Relaxed structures from a DFT study of these cases:
- an O vacancy with added S near the interface of amorphous Al2O3 on amorphous In3GaZn2O8
- an O vacancy near the interface of amorphous Al2O3 on amorphous In3GaZn2O8

They can include metastable forms and reference structures, such as a clean host or a free molecule. Learned potentials proposed many of the starting structures, and made any amorphous part.

A periodic cell (Al52Ga10In30O157SZn20, charge +2), relaxed in r2SCAN:
270
Lattice="11 0 0 0 11 0 0 0 26.1985" pbc="T T T"
O 7.516 9.476 0.246
O 0.292 10.065 0.205
In 8.215 3.506 0.416
In 2.541 3.783 0.64
O 5.534 7.17 0.628
Zn 6.896 0.233 0.803
Zn 3.546 0.365 0.756
O 9.205 5.179 1.008
Ga 5.725 5.285 1.049
In 3.457 7.47 1.086
O 1.303 7.735 1.148
In 9.37 9.105 1.087
O 5.964 3.189 1.168
O 3.849 5.235 1.42
In 0.072 6.035 1.405
Zn 0.043 2.456 1.616
O 9.179 2.244 1.73
O 3.258 9.697 1.726
O 3.293 2.062 1.895
Zn 1.321 9.707 1.939
O 1.021 4.025 2.26
O 9.445 7.493 2.426
O 5.859 0.119 2.452
O 0.863 0.81 2.546
O 8.86 10.519 2.593
Zn 8.453 5.732 2.713
In 5.323 2.129 2.822
O 6.516 5.648 2.775
O 3.966 7.297 3.145
Ga 2.348 1.542 3.437
Zn 4.163 5.231 3.409
Ga 10.338 0.123 3.498
Zn 8.891 2.757 3.549
In 4.33 9.501 3.522
O 0.592 6.552 3.637
O 0.251 9.462 3.628
O 7.171 1.999 3.949
O 9.457 4.538 4.029
Ga 10.211 7.766 4.13
O 4.72 3.56 4.239
O 6.173 8.963 4.243
In 7.297 10.726 4.156
O 3.616 0.438 4.259
In 0.666 4.485 4.32
Zn 2.35 7.162 4.27
O 10.049 1.513 4.626
In 6.447 6.929 4.578
O 1.783 2.604 4.832
O 2.682 5.333 4.827
O 8.567 7.167 5.05
O 3.027 8.755 5.193
Zn 1.242 9.495 5.328
O 8.856 10.18 5.61
In 6.387 2.905 5.658
O 6.879 5.019 5.699
O 10.886 8.148 5.918
Zn 4.37 0.535 6.039
O 6.431 0.549 6.029
In 3.229 3.841 6.064
In 8.99 5.065 6.066
O 0.129 4.856 6.343
O 5.281 7.026 6.346
Zn 1.228 1.568 6.428
In 9.142 1.061 6.49
O 4.591 2.393 6.646
O 8.221 3.008 6.8
O 1.406 10.663 6.801
In 8.903 8.458 6.875
Zn 0.459 6.611 7.038
In 3.959 8.347 7.104
Zn 5.908 5.505 7.327
O 10.717 1.733 7.565
O 2.158 2.869 7.631
O 4.364 10.373 7.639
O 9.425 6.503 7.67
O 1.883 7.831 7.826
O 4.252 4.754 8.121
O 7.265 8.857 8.13
In 6.473 10.857 8.054
Ga 0.997 9.537 8.157
O 8.386 0.653 8.473
In 3.996 2.643 8.71
O 10.25 9.28 8.799
In 7.849 2.837 8.909
O 6.943 4.869 8.942
O 5.971 1.829 8.96
In 0.411 3.012 8.954
Zn 8.734 5.677 9.255
O 4.447 8.157 9.334
O 9.591 3.941 9.731
Zn 2.472 7.625 9.733
O 1.865 9.754 9.796
In 3.986 10.229 9.861
In 5.019 5.199 10.047
O 3.266 1.187 10.062
In 6.687 8.321 10.06
O 1.947 3.608 10.242
In 9.298 0.166 10.259
Ga 10.255 8.161 10.308
O 6.083 10.377 10.265
O 0.665 7.022 10.431
O 10.848 1.492 10.488
O 8.634 7.261 10.463
Zn 1.459 0.471 10.643
O 4.671 3.319 10.832
Zn 6.032 1.707 10.957
O 8.028 1.829 10.958
O 3.32 6.29 10.984
O 6.159 6.508 11.188
In 1.48 5.309 11.293
Ga 3.058 2.634 11.555
O 9.993 9.545 11.601
In 9.484 3.045 11.888
O 3.686 9.522 12.027
Zn 8.012 6.368 12.139
In 4.588 7.569 12.145
O 2.035 1.256 12.336
O 0.075 4.298 12.44
O 6.323 8.724 12.523
O 5.156 1.319 12.665
O 8.174 4.56 12.753
Zn 5.447 10.439 12.762
O 2.688 4.046 12.854
O 9.951 1.407 13.321
Ga 9.976 8.86 13.361
Ga 0.758 1.144 13.619
O 8.678 7.54 13.554
In 2.396 9.187 13.599
O 0.612 7.984 13.715
Al 1.133 4.002 13.813
O 3.595 7.278 13.93
O 5.482 4.045 14.038
Zn 3.84 5.153 13.988
Ga 5.656 2.163 14.19
Al 7.26 4.236 14.202
O 7.485 2.488 14.533
In 7.12 8.577 14.499
O 1.171 10.616 14.507
O 6.268 10.465 14.628
O 1.113 2.54 14.732
O 1.595 5.38 14.777
O 9.341 9.848 14.848
Al 0.763 6.918 15.15
In 8.996 1.115 15.2
S 10.056 4.446 15.243
O 7.295 5.583 15.406
O 3.165 9.369 15.573
O 5.086 1.594 15.889
O 4.066 5.774 15.925
Al 3.726 7.659 15.891
O 5.667 7.655 15.876
O 10.273 7.257 16.036
Al 6.009 0.079 16.24
Al 1.838 10.402 16.228
Al 8.785 6.258 16.276
O 2.807 3.505 16.433
Al 5.755 5.796 16.407
O 2.005 7.115 16.365
Al 9.775 8.949 16.363
Al 1.145 2.526 16.548
Al 2.42 5.254 16.482
O 0.105 4.244 16.641
O 8.121 8.152 16.642
O 7.711 0.332 16.758
O 2.014 1.026 16.838
O 10.269 1.902 16.759
O 0.286 9.703 16.933
Al 4.364 2.86 16.975
O 5.627 4.129 17.223
O 5.456 9.813 17.337
Al 9.551 3.432 17.458
Al 6.48 8.236 17.476
O 8.742 5.101 17.664
O 7.875 2.792 17.872
O 3.935 7.723 17.877
O 6.53 6.378 17.967
Al 7.115 4.373 18.185
O 2.58 10.165 18.167
O 2.297 5.299 18.279
Al 7.805 1.118 18.351
Al 4.097 9.38 18.378
O 4.112 1.975 18.459
O 1.292 2.622 18.598
Al 2.455 1.066 18.681
Al 0.806 9.593 18.66
Al 2.634 6.941 18.83
O 1.263 7.969 19.149
O 6.36 0.542 19.173
O 10.086 3.442 19.193
Al 1.088 4.361 19.226
O 6.76 8.547 19.223
O 10.098 9.085 19.237
O 9.251 0.815 19.337
O 0.789 0.231 19.469
Al 10.793 1.81 19.472
O 10.963 5.707 19.455
Al 7.126 6.809 19.7
O 7.383 4.723 19.91
Al 9.326 5.022 19.919
Al 10.598 7.418 19.89
Al 4.98 1.53 19.987
O 8.846 6.804 19.979
O 4.465 9.357 20.151
Al 6.301 9.976 20.327
Al 9.391 10.304 20.264
O 3.239 0.871 20.406
O 3.356 6.733 20.453
O 1.844 4.251 20.881
O 5.849 6.399 20.872
O 5.818 2.826 20.968
O 7.897 10.202 21.088
O 0.418 1.913 21.184
Al 6.047 4.637 21.34
Al 4.732 7.757 21.267
Al 0.921 0.199 21.429
O 5.472 0.366 21.397
O 2.004 9.797 21.508
Al 3.715 10.476 21.494
O 9.739 4.654 21.613
Al 2.889 5.507 21.624
O 0.042 7.44 21.609
O 10.371 10.414 21.694
O 6.087 8.784 21.953
Al 1.314 3.067 22.099
O 4.296 4.59 22.212
Al 6.429 1.673 22.313
Al 1.605 8.148 22.369
Al 0.003 5.763 22.512
O 3.537 8.221 22.555
O 8.096 2.281 22.678
O 1.787 6.288 22.748
Al 7.468 9.563 22.681
O 7.101 4.85 22.835
O 2.712 2.42 23.013
Al 8.731 4.077 22.96
O 0.55 4.036 23.301
O 3.893 10.885 23.303
O 0.957 0.44 23.375
Al 10.387 10.012 23.403
Al 4.084 3.415 23.529
O 8.916 8.907 23.467
O 6.94 0.08 23.561
O 5.519 2.388 23.695
O 9.751 5.885 23.781
O 0.674 8.814 23.844
Al 2.579 0.86 23.875
O 4.92 6.413 24.105
Al 6.479 5.759 24.245
Al 4.069 7.892 24.197
Al 8.49 1.52 24.262
Al 9.179 7.385 24.424
Al 5.332 10.793 24.355
O 9.778 0.328 24.546
O 9.267 3.351 24.587
O 7.479 7.122 24.83
O 5.317 9.083 24.802
Al 10.999 3.857 24.95
O 3.958 3.395 25.309
O 2.746 8.047 25.331
Al 0.451 0.611 25.372
O 2.266 0.615 25.546
Al 5.632 2.584 25.605
O 6.543 4.603 25.587
Al 0.953 8.409 25.613
O 7.406 1.776 25.66
O 5.125 0.759 25.834
O 0.379 2.337 25.85
O 10.202 7.762 25.805
Al 6.487 8.217 25.824
O 0.969 4.957 25.942

A periodic cell (Al52Ga10In30O157SZn20, charge +2), relaxed in r2SCAN:
270
Lattice="11 0 0 0 11 0 0 0 26.1985" pbc="T T T"
O 0.35 10.115 0.204
In 8.297 3.483 0.32
O 7.522 9.438 0.267
In 2.53 3.766 0.599
O 5.572 7.101 0.611
Zn 6.872 0.191 0.821
Zn 3.544 0.375 0.759
O 9.249 5.169 0.996
Ga 5.739 5.219 1.052
In 3.497 7.445 1.094
In 9.388 9.138 1.119
O 5.965 3.174 1.168
O 1.348 7.763 1.191
O 3.857 5.206 1.419
In 0.102 6.062 1.421
Zn 0.042 2.503 1.571
O 9.18 2.251 1.722
O 3.283 9.704 1.726
O 3.308 2.071 1.903
Zn 1.343 9.735 1.942
O 1.032 4.033 2.277
O 9.432 7.499 2.449
O 5.854 0.108 2.48
O 0.863 0.835 2.53
O 8.854 10.544 2.6
Zn 8.462 5.72 2.679
In 5.33 2.128 2.821
O 6.53 5.615 2.782
O 3.997 7.282 3.156
Ga 2.345 1.556 3.425
Zn 4.139 5.204 3.395
Ga 10.348 0.157 3.474
Zn 8.881 2.772 3.526
In 4.337 9.51 3.524
O 0.241 9.483 3.63
O 0.588 6.56 3.66
O 7.175 1.998 3.956
O 9.453 4.544 4.037
Ga 10.201 7.773 4.139
O 4.714 3.548 4.25
In 7.294 10.72 4.163
O 3.587 0.433 4.271
In 0.655 4.482 4.326
Zn 2.358 7.157 4.253
O 6.172 8.955 4.256
O 10.05 1.529 4.622
In 6.428 6.911 4.558
O 1.777 2.6 4.833
O 2.675 5.329 4.832
O 8.552 7.162 5.067
O 3.022 8.747 5.186
Zn 1.237 9.494 5.317
O 8.838 10.179 5.622
In 6.384 2.9 5.659
O 6.865 5.011 5.711
O 10.872 8.158 5.933
Zn 4.351 0.537 6.04
O 6.407 0.543 6.023
In 3.235 3.817 6.038
In 8.977 5.073 6.065
Zn 1.223 1.538 6.402
O 0.118 4.842 6.368
O 5.294 7.035 6.358
In 9.138 1.07 6.469
O 4.596 2.39 6.665
O 8.222 3.01 6.802
O 1.426 10.644 6.804
In 8.873 8.445 6.859
Zn 0.447 6.611 7.036
In 3.948 8.345 7.089
Zn 5.893 5.5 7.33
O 10.728 1.671 7.571
O 2.16 2.849 7.604
O 4.352 10.366 7.646
O 9.419 6.509 7.687
O 1.875 7.832 7.834
In 6.453 10.852 8.042
O 4.253 4.749 8.141
O 7.274 8.865 8.153
Ga 0.991 9.538 8.164
O 8.36 0.656 8.439
In 3.978 2.644 8.723
In 7.831 2.827 8.9
In 0.429 3.028 8.883
O 10.247 9.303 8.854
O 5.955 1.817 8.968
O 6.946 4.867 8.963
Zn 8.741 5.668 9.268
O 4.465 8.151 9.332
O 9.604 3.913 9.696
Zn 2.474 7.639 9.733
O 1.863 9.752 9.803
In 3.984 10.218 9.87
O 3.277 1.177 10.086
In 5.03 5.187 10.058
In 6.644 8.302 10.051
In 9.319 0.081 10.154
O 1.984 3.58 10.202
Ga 10.25 8.144 10.349
O 6.078 10.366 10.284
O 10.844 1.45 10.439
O 0.667 7.012 10.436
O 8.621 7.247 10.488
Zn 1.48 0.471 10.672
O 8.035 1.812 10.933
O 4.684 3.315 10.854
Zn 6.03 1.655 10.953
O 3.335 6.293 10.951
In 1.518 5.29 11.24
O 6.16 6.478 11.25
Ga 3.078 2.641 11.58
O 9.957 9.538 11.615
In 9.655 2.836 11.752
O 3.644 9.496 12.041
Zn 7.931 6.54 12.214
In 4.542 7.528 12.201
O 0.114 4.19 12.297
O 2.008 1.303 12.354
O 5.111 1.298 12.646
O 6.258 8.696 12.569
Zn 5.379 10.418 12.78
O 2.668 4.096 12.861
O 8.389 4.732 13.088
O 9.962 1.369 13.313
Ga 9.932 8.938 13.406
O 8.608 7.635 13.631
In 2.359 9.171 13.636
Ga 0.769 1.168 13.68
O 0.55 8.02 13.73
Al 1.081 4.027 13.766
O 5.455 4.003 13.994
O 3.505 7.254 13.954
Zn 3.795 5.099 14.112
Ga 5.619 2.119 14.181
Al 7.178 4.225 14.379
S 9.555 4.751 14.444
O 7.441 2.467 14.52
O 1.168 10.635 14.534
In 6.993 8.599 14.566
O 1.03 2.619 14.737
O 6.204 10.504 14.652
O 1.388 5.362 14.81
O 9.343 9.925 14.89
In 8.984 1.158 15.214
Al 0.683 6.939 15.161
O 7.067 5.691 15.394
O 3.099 9.351 15.613
O 5.076 1.612 15.902
O 5.55 7.696 15.944
O 3.946 5.767 15.978
O 10.189 7.274 16.022
Al 3.616 7.637 15.957
Al 8.66 6.327 16.103
Al 6 0.112 16.284
Al 1.8 10.418 16.269
O 2.836 3.496 16.407
O 1.9 7.097 16.402
Al 9.732 8.974 16.384
Al 5.625 5.841 16.502
O 10.263 2.072 16.64
Al 1.154 2.597 16.565
Al 2.199 5.194 16.58
O 8.038 8.206 16.595
O 7.709 0.36 16.776
O 1.954 1.049 16.857
Al 4.367 2.88 16.994
O 0.25 9.707 16.972
O 0.458 4.263 17.11
O 5.642 4.141 17.232
O 8.749 5.104 17.4
O 5.435 9.854 17.385
Al 9.715 3.566 17.471
Al 6.434 8.261 17.508
O 7.961 2.823 17.859
O 3.9 7.751 17.908
O 6.533 6.399 17.988
Al 7.19 4.385 18.121
O 2.551 10.185 18.185
Al 7.841 1.167 18.366
O 2.43 5.306 18.371
Al 4.071 9.406 18.414
O 4.12 1.954 18.453
Al 2.445 1.065 18.714
Al 0.788 9.582 18.699
O 1.322 2.527 18.759
Al 2.655 6.943 18.899
Al 1.045 4.36 19.057
O 6.402 0.56 19.203
O 1.276 7.972 19.203
O 6.787 8.554 19.238
O 10.072 3.454 19.263
O 10.086 9.06 19.27
O 9.275 0.821 19.355
O 10.951 5.708 19.497
O 0.76 0.181 19.563
Al 10.811 1.823 19.567
Al 7.155 6.809 19.705
O 7.441 4.726 19.865
Al 10.612 7.408 19.939
Al 4.986 1.506 19.97
Al 9.36 5.016 20.059
O 8.857 6.796 20.054
O 4.492 9.356 20.175
Al 6.333 9.975 20.347
Al 9.422 10.31 20.291
O 3.283 0.829 20.412
O 3.4 6.76 20.499
O 1.815 4.268 20.844
O 5.837 2.823 20.93
O 5.883 6.385 20.874
O 7.926 10.193 21.12
O 0.388 1.887 21.284
Al 6.049 4.632 21.31
Al 4.768 7.743 21.298
O 5.5 0.351 21.432
Al 0.911 0.175 21.483
Al 3.728 10.442 21.534
Al 2.901 5.473 21.583
O 2.016 9.794 21.561
O 0.082 7.41 21.654
O 9.716 4.663 21.756
O 10.373 10.378 21.751
O 6.132 8.753 21.963
Al 1.356 3.078 22.07
O 4.313 4.558 22.181
Al 6.389 1.695 22.263
Al 1.653 8.133 22.4
Al 0.11 5.749 22.573
O 3.593 8.272 22.581
O 8.084 2.131 22.688
Al 7.529 9.48 22.689
O 7.11 4.763 22.811
O 1.891 6.301 22.758
Al 8.666 3.857 22.923
O 2.748 2.381 22.968
O 0.67 4.056 23.301
O 3.912 10.874 23.347
O 0.964 0.404 23.447
Al 4.095 3.395 23.51
O 8.97 8.841 23.498
Al 10.435 9.968 23.455
O 5.537 2.36 23.683
O 6.998 10.963 23.652
Al 2.595 0.867 23.896
O 0.72 8.778 23.884
O 10.119 5.933 24.021
O 4.989 6.395 24.057
Al 8.32 1.206 24.237
Al 6.529 5.702 24.23
Al 4.103 7.849 24.206
Al 5.343 10.732 24.389
Al 9.282 7.355 24.498
O 9.768 0.271 24.578
O 9.255 3.482 24.558
O 7.56 7.043 24.835
O 5.352 9.027 24.825
Al 10.951 4.093 24.898
O 3.978 3.387 25.288
Al 0.446 0.699 25.365
O 2.791 8.023 25.354
O 2.272 0.753 25.58
Al 5.65 2.582 25.603
O 6.553 4.538 25.565
O 7.412 1.737 25.662
Al 0.999 8.429 25.652
O 5.141 0.735 25.845
O 0.329 2.45 25.808
Al 6.54 8.149 25.819
O 10.234 7.82 25.899
O 1.032 5.028 25.973

A periodic cell (Al52Ga10In30O157SZn20, charge +3, net moment 1 μB), relaxed in r2SCAN:
270
Lattice="11 0 0 0 11 0 0 0 26.1985" pbc="T T T"
In 8.206 3.529 0.221
O 0.368 10.122 0.214
O 7.545 9.433 0.265
In 2.574 3.789 0.606
O 5.581 7.138 0.621
Zn 6.837 0.141 0.82
Zn 3.527 0.381 0.767
O 5.981 3.163 1.121
Ga 5.741 5.263 1.05
In 3.52 7.488 1.114
In 9.421 9.172 1.101
O 9.313 5.016 1.153
O 1.371 7.779 1.195
O 3.872 5.232 1.433
In 0.165 6.072 1.467
Zn 0.144 2.492 1.578
O 3.281 9.72 1.742
O 9.239 2.566 1.773
O 3.303 2.086 1.902
Zn 1.345 9.743 1.956
O 1.078 4.043 2.305
O 9.449 7.489 2.402
O 5.842 0.123 2.479
O 8.876 10.692 2.502
O 0.861 0.875 2.575
In 5.337 2.154 2.798
O 6.544 5.623 2.765
Zn 8.464 5.747 2.775
O 3.996 7.301 3.188
Zn 4.115 5.199 3.421
Ga 10.347 0.149 3.519
Ga 2.361 1.609 3.463
Zn 8.884 2.804 3.645
O 0.597 6.573 3.643
O 0.217 9.485 3.611
In 4.305 9.533 3.558
O 7.18 2.014 3.936
O 9.467 4.566 4.075
Ga 10.186 7.764 4.124
In 7.27 10.745 4.139
O 4.714 3.543 4.227
O 3.59 0.462 4.273
In 0.672 4.507 4.344
Zn 2.359 7.18 4.299
O 6.146 8.984 4.28
O 10.053 1.539 4.648
In 6.381 6.923 4.551
O 2.678 5.343 4.847
O 1.785 2.639 4.882
O 8.52 7.159 5.005
O 2.941 8.82 5.2
Zn 1.159 9.528 5.368
O 8.847 10.173 5.519
In 6.334 2.923 5.642
O 6.853 5.02 5.71
O 10.827 8.145 5.895
Zn 4.351 0.577 6.037
O 6.427 0.594 6.025
In 8.968 5.065 6.098
In 3.164 3.918 6.191
O 5.14 6.957 6.267
Zn 1.125 1.665 6.446
O 0.135 4.896 6.351
In 9.09 1.019 6.465
O 4.534 2.424 6.656
O 8.201 3.005 6.765
In 8.852 8.445 6.838
O 0.968 10.771 6.809
Zn 0.408 6.638 7.074
In 3.921 8.351 7.088
Zn 5.846 5.52 7.322
O 10.55 2.208 7.398
O 4.3 10.393 7.602
O 2.075 2.813 7.711
O 9.364 6.492 7.665
O 1.811 7.875 7.784
O 7.158 8.816 7.995
In 6.43 10.84 8.04
O 4.158 4.731 8.085
Ga 0.895 9.544 8.172
O 8.374 0.64 8.409
In 3.971 2.6 8.734
O 10.149 9.224 8.752
In 7.799 2.832 8.885
O 6.834 4.865 8.912
O 5.949 1.798 8.962
In 0.386 3.103 9.134
O 4.387 8.116 9.219
Zn 8.652 5.649 9.256
O 9.47 3.911 9.705
Zn 2.372 7.614 9.716
O 1.838 9.701 9.76
In 6.575 8.224 9.927
In 3.966 10.181 9.869
In 4.87 5.202 10.045
O 3.262 1.151 10.055
O 10.9 1.292 10.125
In 9.226 0.129 10.229
O 6.087 10.278 10.199
O 1.991 3.767 10.272
Ga 10.146 8.126 10.282
O 0.547 6.978 10.378
O 8.515 7.244 10.415
Zn 1.479 0.409 10.642
O 4.627 3.303 10.835
O 7.979 1.762 10.926
Zn 5.967 1.716 10.963
O 3.238 6.339 10.976
O 6.038 6.513 11.142
In 1.406 5.431 11.515
O 9.845 9.551 11.513
Ga 2.973 2.686 11.566
In 9.24 2.992 12.02
O 3.689 9.522 11.972
Zn 7.861 6.46 12.147
O 0.07 3.841 12.158
In 4.496 7.5 12.246
O 2.002 1.238 12.296
O 6.258 8.621 12.587
O 5.187 1.221 12.654
O 7.968 4.596 12.653
Zn 5.475 10.358 12.727
O 2.635 3.947 12.959
O 9.962 1.324 13.282
Ga 9.88 8.995 13.309
O 8.648 7.601 13.519
Ga 0.77 1.242 13.627
O 0.577 8.361 13.647
In 2.447 9.388 13.646
Al 0.877 4.04 13.704
O 1.053 5.769 13.66
O 3.474 7.504 13.98
O 5.537 3.842 14.127
Ga 5.765 1.976 14.197
Al 7.303 4.187 14.255
O 7.572 2.38 14.396
Zn 3.779 4.52 14.352
In 7.04 8.525 14.536
O 1.277 10.815 14.605
O 1.08 2.673 14.733
O 6.27 10.457 14.661
S 9.709 4.444 14.807
Al 0.698 7.005 14.811
O 9.339 9.929 14.85
In 9.056 1.108 15.221
O 7.196 5.648 15.347
O 3.048 9.324 15.723
O 10.255 7.289 15.814
Al 3.607 7.585 15.838
O 5.178 1.547 15.937
O 4.025 5.732 15.903
O 5.609 7.657 15.937
Al 8.788 6.284 16.081
O 1.875 6.784 16.089
Al 6.082 0.041 16.3
O 2.964 3.51 16.31
Al 9.797 8.95 16.291
Al 1.817 10.463 16.307
Al 5.719 5.818 16.421
Al 1.203 2.587 16.526
O 8.13 8.159 16.59
O 10.348 2.061 16.668
Al 2.327 5.163 16.723
O 7.778 0.342 16.796
O 2.03 1.09 16.906
Al 4.483 2.841 16.982
O 0.264 9.714 16.974
O 0.612 4.27 17.058
O 5.706 4.135 17.218
Al 9.766 3.581 17.442
O 5.488 9.793 17.391
O 8.838 5.154 17.477
Al 6.523 8.222 17.486
O 8.024 2.847 17.828
O 3.808 7.704 17.842
O 6.577 6.372 17.975
Al 7.242 4.413 18.112
O 2.571 10.205 18.227
Al 4.07 9.355 18.346
Al 7.881 1.191 18.357
O 4.159 1.994 18.47
O 2.505 5.291 18.463
Al 2.495 1.086 18.737
Al 0.807 9.589 18.704
O 1.385 2.552 18.813
Al 2.686 6.943 18.974
Al 1.086 4.351 19.127
O 6.432 0.572 19.182
O 10.146 3.476 19.234
O 1.294 7.963 19.175
O 6.834 8.532 19.227
O 10.126 9.068 19.307
O 9.299 0.855 19.37
O 10.999 5.718 19.503
O 0.773 0.195 19.569
Al 10.848 1.832 19.561
Al 7.191 6.797 19.701
O 7.478 4.712 19.872
Al 10.638 7.415 19.946
Al 5.022 1.505 19.968
Al 9.399 5.02 20.045
O 8.892 6.79 20.075
O 4.516 9.33 20.137
Al 6.356 9.967 20.3
Al 9.445 10.333 20.286
O 3.317 0.836 20.421
O 3.421 6.766 20.555
O 5.872 2.812 20.947
O 1.827 4.293 20.902
O 5.906 6.374 20.863
O 7.939 10.198 21.098
O 0.404 1.895 21.294
Al 6.086 4.623 21.296
Al 4.805 7.745 21.301
O 5.529 0.331 21.419
Al 0.924 0.181 21.468
Al 3.749 10.424 21.51
Al 2.935 5.477 21.642
O 2.026 9.799 21.558
O 0.135 7.401 21.656
O 9.756 4.65 21.751
O 10.382 10.4 21.755
O 6.16 8.739 21.959
Al 1.368 3.074 22.095
O 4.35 4.547 22.195
Al 6.417 1.673 22.26
Al 1.682 8.139 22.408
Al 0.148 5.746 22.58
O 3.619 8.302 22.579
O 8.107 2.122 22.716
Al 7.556 9.474 22.657
O 7.136 4.761 22.809
O 1.928 6.311 22.812
Al 8.691 3.854 22.909
O 2.765 2.375 22.976
O 0.692 4.05 23.333
O 3.922 10.874 23.334
Al 10.46 9.976 23.447
O 0.968 0.404 23.46
Al 4.123 3.374 23.503
O 8.995 8.851 23.48
O 7.009 10.945 23.643
O 5.558 2.326 23.696
Al 2.605 0.858 23.89
O 0.736 8.783 23.891
O 10.152 5.951 24.022
O 5.008 6.415 24.04
Al 8.316 1.152 24.235
Al 6.552 5.735 24.196
Al 4.112 7.86 24.203
Al 5.348 10.718 24.365
Al 9.314 7.377 24.477
O 9.776 0.252 24.591
O 9.257 3.546 24.57
O 7.591 7.06 24.826
O 5.365 9.028 24.825
Al 10.963 4.091 24.916
O 3.998 3.378 25.286
Al 0.454 0.696 25.354
O 2.809 8.034 25.363
O 2.279 0.779 25.579
Al 5.618 2.509 25.601
O 6.567 4.63 25.579
O 7.435 1.706 25.676
Al 1.019 8.428 25.652
O 5.14 0.701 25.843
O 0.285 2.433 25.826
Al 6.558 8.154 25.807
O 10.249 7.813 25.905
O 1.032 5.017 26.008
